Relaxed surfaces of MgCa2C3O9 (C2)

Miller indices refer to the conventional cell with roughly a = 12.1 Å, b = 7.1 Å, c = 9.0 Å, beta = 116.5°. A slab's termination, or an adsorbate's site, needn't be the most stable one. Unless it was free, the lattice is the bulk crystal's, which may come from another functional.

A (30-1) slab (36 C, 24 Ca, 12 Mg and 108 O atoms), relaxed in r2SCAN:
180
Lattice="7.1058 0 0 0 24.3095 0 0 0 26.7067" pbc="T T F"
O 3.268 20.495 7.618
O 4.696 0.211 7.715
O 5.603 16.965 7.718
O 3.502 11.994 7.934
O 2.113 3.028 7.957
O 4.59 7.463 7.988
Ca 3.863 18.308 8.212
O 1.732 5.21 8.3
C 2.235 12.053 8.27
O 5.951 14.831 8.308
C 2.138 20.514 8.291
C 5.797 0.17 8.419
C 5.58 8.144 8.438
O 1.677 13.187 8.407
C 6.219 16.099 8.406
O 1.68 10.932 8.522
Ca 3.827 14.181 8.539
Ca 4.015 22.458 8.476
Ca 4.095 2.24 8.627
C 1.521 3.95 8.572
Mg 3.452 6.074 8.607
O 5.413 9.421 8.638
O 1.619 19.388 8.577
O 6.709 7.641 8.722
O 2.939 16.283 8.689
O 1.685 21.656 8.668
O 6.244 23.319 8.728
O 6.303 1.271 8.805
O 4.529 4.479 9.009
Mg 3.638 10.21 8.956
O 0.02 16.415 9.275
O 0.687 3.722 9.541
O 5.347 19.104 9.747
O 2.532 8.778 9.798
Ca 0.267 9.893 10.003
C 2.728 16.326 9.957
Ca 0.338 14.169 10.102
O 5.064 21.282 10.138
Mg 0.29 22.464 10.125
C 5.07 4.333 10.181
Ca 0.421 6.058 10.211
O 6.373 12.067 10.333
Ca 0.438 18.391 10.312
O 1.211 0.031 10.445
C 2.485 0.156 10.433
O 2.993 1.338 10.442
O 2.778 6.658 10.417
O 3.243 23.432 10.395
Mg 0.128 2.017 10.51
C 5.117 12.17 10.512
O 2.738 17.465 10.547
C 4.929 20.053 10.494
O 5.254 3.129 10.594
O 4.386 11.114 10.607
O 4.568 13.343 10.572
O 2.523 15.212 10.571
C 2.943 7.931 10.656
O 5.386 5.347 10.87
O 0.56 20.67 11.037
O 0.062 8.049 11.414
O 4.354 19.817 11.616
O 3.521 8.257 11.734
O 6.07 0.873 11.759
O 1.705 10.837 11.784
O 1.55 13.072 11.991
C 1.395 20.48 11.991
O 6.389 22.985 12.042
O 6.554 15.136 12.09
Mg 3.438 14.194 12.155
O 4.572 16.14 12.248
C 5.854 16.208 12.168
O 6.415 17.369 12.174
Ca 4.126 22.169 12.211
O 1.002 2.945 12.278
O 1.656 19.26 12.329
Ca 4.125 2.039 12.393
C 1.634 4.071 12.383
O 1.023 5.199 12.422
C 6.418 8.245 12.421
C 1.292 11.861 12.404
Mg 3.581 18.126 12.424
C 6.547 24.209 12.437
O 2.924 4.043 12.465
Ca 3.962 6.125 12.629
O 1.935 21.47 12.589
O 6.121 9.449 12.778
Ca 3.886 10.277 12.761
O 5.947 7.25 13.083
O 4.164 12.567 13.209
O 3.628 24.21 13.18
O 0.075 0.106 13.526
O 0.612 11.75 13.498
O 2.394 17.066 13.623
Ca 0.333 14.04 13.946
O 2.568 14.867 13.929
O 5.488 2.847 14.117
Ca 0.409 18.192 14.078
O 6.477 20.273 14.242
C 2.994 0.108 14.27
Mg 0.028 6.191 14.283
C 4.845 12.456 14.303
C 2.866 16.072 14.286
O 4.576 19.117 14.285
C 5.187 20.246 14.324
Ca 0.573 22.277 14.313
O 5.209 5.056 14.378
O 4.555 21.371 14.429
Ca 0.573 2.148 14.496
O 2.862 6.948 14.532
C 2.301 8.108 14.538
O 1.019 8.177 14.459
O 3.001 9.181 14.617
Mg 6.991 10.122 14.552
O 2.836 1.332 14.664
C 4.948 3.836 14.715
O 5.103 11.245 14.715
O 5.258 13.479 14.922
O 2.517 23.444 14.947
O 7.074 16.06 14.973
O 0.801 4.499 15.091
O 3.614 16.268 15.293
O 4.113 3.647 15.669
O 1.833 18.97 15.837
O 6.076 9.104 16.136
O 1.015 10.973 16.134
O 0.834 13.202 16.099
C 6.496 16.385 16.051
O 1.702 21.188 16.113
C 1.376 4.264 16.213
O 6.291 6.851 16.159
C 1.564 12.146 16.195
Mg 3.681 22.3 16.197
O 6.796 0.884 16.311
O 6.331 17.658 16.29
O 6.546 22.979 16.264
C 6.038 24.161 16.274
O 4.764 24.286 16.261
Ca 3.991 5.926 16.395
O 2.82 12.25 16.374
Ca 3.974 18.259 16.496
C 1.517 19.984 16.526
Mg 3.843 1.853 16.582
O 1.511 3.034 16.568
Ca 3.891 10.147 16.605
C 6.281 7.99 16.749
Ca 3.82 14.424 16.704
O 6.085 15.539 16.909
O 1.795 5.213 16.959
O 4.24 20.594 17.165
O 3.573 7.901 17.432
O 0.976 19.837 17.697
Mg 0.085 14.106 17.751
O 2.75 23.045 17.902
O 2.692 0.997 17.978
O 5.238 2.661 18.038
O 6.492 8.033 18.017
O 3.156 16.675 17.985
O 5.172 4.928 18.13
O 1.86 14.895 18.069
Mg 7.005 18.242 18.1
C 5.074 20.366 18.135
Ca 0.542 22.077 18.08
Ca 0.462 1.859 18.231
Ca 0.274 10.136 18.167
O 5.233 13.385 18.184
C 2.666 8.218 18.301
O 5.23 11.13 18.3
C 2.027 16.173 18.269
C 2.244 24.146 18.288
C 5.691 3.803 18.416
O 2.398 9.485 18.399
C 5.788 12.263 18.437
O 5.285 19.107 18.407
Ca 0.31 6.009 18.494
O 1.037 16.854 18.719
O 5.666 21.289 18.75
O 7.054 12.323 18.773
O 2.05 7.352 18.988
O 1.143 24.105 18.992
O 6.821 3.821 19.089

A (30-1) slab (36 C, 24 Ca, 12 Mg and 108 O atoms), relaxed in r2SCAN with the first 64 atoms held:
180
Lattice="7.1058 0 0 0 24.3095 0 0 0 27.6788" pbc="T T F"
O 0.741 12.541 11.526
O 0.01 24.197 11.651
O 3.563 0.106 12.012
O 4.294 11.762 12.137
O 5.989 17.027 12.241
O 1.867 2.849 12.403
C 1.424 12.369 12.601
O 6.311 14.839 12.591
C 6.474 0.127 12.728
O 1.641 5.056 12.697
Mg 3.55 6.121 12.656
Ca 4.024 14.075 12.677
O 6.519 6.981 12.818
O 4.602 8.101 12.835
C 5.887 8.101 12.835
Ca 4.003 18.194 12.761
O 0.992 19.125 12.783
C 1.613 20.256 12.835
O 2.903 20.256 12.835
O 6.519 9.22 12.852
C 6.474 16.075 12.943
O 0.992 21.386 12.888
Ca 4.003 22.317 12.91
Ca 4.024 2.127 12.994
Mg 3.55 10.08 13.015
O 1.641 11.146 12.974
O 6.311 1.363 13.08
C 1.424 3.833 13.07
O 1.867 13.352 13.268
O 5.989 23.484 13.43
O 4.294 4.44 13.534
O 3.563 16.096 13.659
O 0.01 16.314 14.02
O 0.741 3.661 14.145
O 2.436 8.926 14.249
O 5.419 19.058 14.411
C 4.977 4.268 14.609
O 2.758 6.738 14.599
Ca 0.471 5.974 14.685
C 2.921 16.336 14.736
O 5.194 21.265 14.705
Mg 7.103 22.33 14.664
O 1.049 0 14.843
C 2.335 0 14.843
Ca 0.45 10.093 14.769
O 4.544 11.024 14.791
C 5.166 12.155 14.843
O 6.456 12.155 14.843
O 2.966 23.19 14.826
O 2.966 1.12 14.86
O 4.544 13.285 14.896
Ca 0.45 14.217 14.918
Mg 7.103 1.979 15.023
O 5.194 3.045 14.982
C 2.921 7.974 14.951
Ca 0.471 18.335 15.002
O 2.758 17.571 15.088
C 4.977 20.041 15.078
O 5.419 5.252 15.276
O 2.436 15.383 15.438
O 0.741 20.648 15.542
O 0.01 7.995 15.667
O 3.563 8.214 16.028
O 4.294 19.87 16.153
O 3.262 12.218 8.225
O 4.626 16.304 8.155
O 3.565 3.912 8.295
O 2.039 19.119 8.347
O 5.345 8.473 8.353
O 4.311 23.865 8.39
O 1.7 21.305 8.694
C 2.359 4.026 8.802
Ca 4.016 6.149 8.772
O 6.263 6.512 8.839
C 2.075 12.272 8.801
C 5.471 24.254 8.844
Ca 3.805 10.067 8.933
C 5.729 16.279 8.858
Mg 3.405 22.244 8.936
C 6.214 7.793 9.005
Ca 3.969 14.236 8.954
Ca 4.026 18.356 9.007
C 1.479 20.051 8.978
O 6.442 23.47 8.972
O 1.763 2.931 9.073
O 1.894 5.18 9.06
O 1.524 11.16 9.079
O 1.605 13.431 9.088
O 5.553 1.205 9.185
O 6.184 15.125 9.175
O 6.229 17.386 9.236
Mg 3.71 2.046 9.278
O 2.853 8.028 9.408
O 4.468 20.625 9.359
O 6.992 8.31 9.889
O 0.668 19.833 9.972
O 2.448 0.734 10.2
O 5.378 10.955 10.357
C 5.015 20.464 10.526
Ca 0.34 1.953 10.628
Mg 0.189 14.249 10.594
Ca 0.383 22.192 10.559
C 2.683 8.222 10.663
O 5.151 13.155 10.659
O 2.693 22.879 10.708
Ca 0.458 6.079 10.784
O 3.136 15.223 10.835
O 2.905 17.44 10.821
O 4.407 3.085 10.892
O 6.386 4.071 10.939
C 5.113 4.162 10.92
O 4.538 5.325 10.923
O 1.113 16.147 10.905
C 2.384 16.265 10.856
O 5.177 19.256 10.942
Ca 0.444 10.243 10.952
C 4.949 11.94 11.046
Mg 0.047 18.151 10.953
C 2.895 24.14 10.973
O 2.788 9.438 11.102
O 5.359 21.467 11.215
O 2.392 7.256 11.433
O 5.945 0.845 16.245
O 1.806 10.943 16.464
C 1.397 20.471 16.633
O 6.341 22.972 16.576
O 2.834 4.03 16.74
C 6.448 8.271 16.706
O 1.624 13.154 16.737
Mg 3.6 14.26 16.726
Ca 3.997 22.167 16.727
O 0.985 2.776 16.756
C 1.56 3.939 16.759
O 0.854 5.015 16.787
C 5.937 16.145 16.823
O 4.666 16.263 16.774
O 6.689 17.187 16.844
Ca 4.011 2.022 16.894
O 6.458 14.97 16.857
O 6.246 9.531 16.971
O 1.598 19.255 17.02
C 6.236 24.188 17.016
Ca 3.893 6.148 17.051
Ca 3.936 10.218 17.119
Mg 3.742 18.161 17.084
C 1.462 11.946 17.153
O 1.825 21.455 17.321
O 6 7.367 17.478
O 4.221 12.578 17.707
O 3.439 24.1 17.79
O 6.406 0.073 18.271
O 0.915 11.785 18.32
Mg 0.157 6.055 18.401
O 2.676 15.025 18.443
O 2 6.896 18.494
O 2.632 17.286 18.504
O 5.447 2.921 18.618
O 5.316 5.17 18.605
O 5.158 18.98 18.591
O 5.077 21.25 18.6
C 2.661 0.308 18.674
O 2.889 8.94 18.707
Mg 6.958 10.166 18.743
C 5.032 12.36 18.701
Ca 0.473 14.054 18.672
Ca 0.416 18.175 18.725
Ca 0.252 22.344 18.746
O 2.71 1.588 18.84
C 1.918 8.157 18.835
C 2.176 16.131 18.821
Ca 0.463 1.951 18.906
C 5.912 4.075 18.876
C 5.628 20.138 18.877
O 5.253 11.106 18.985
O 0.758 8.545 19.289
O 5.592 13.292 19.331
O 1.792 23.937 19.326
O 0.012 4.189 19.383
O 1.073 16.107 19.523
O 6.815 20.192 19.453
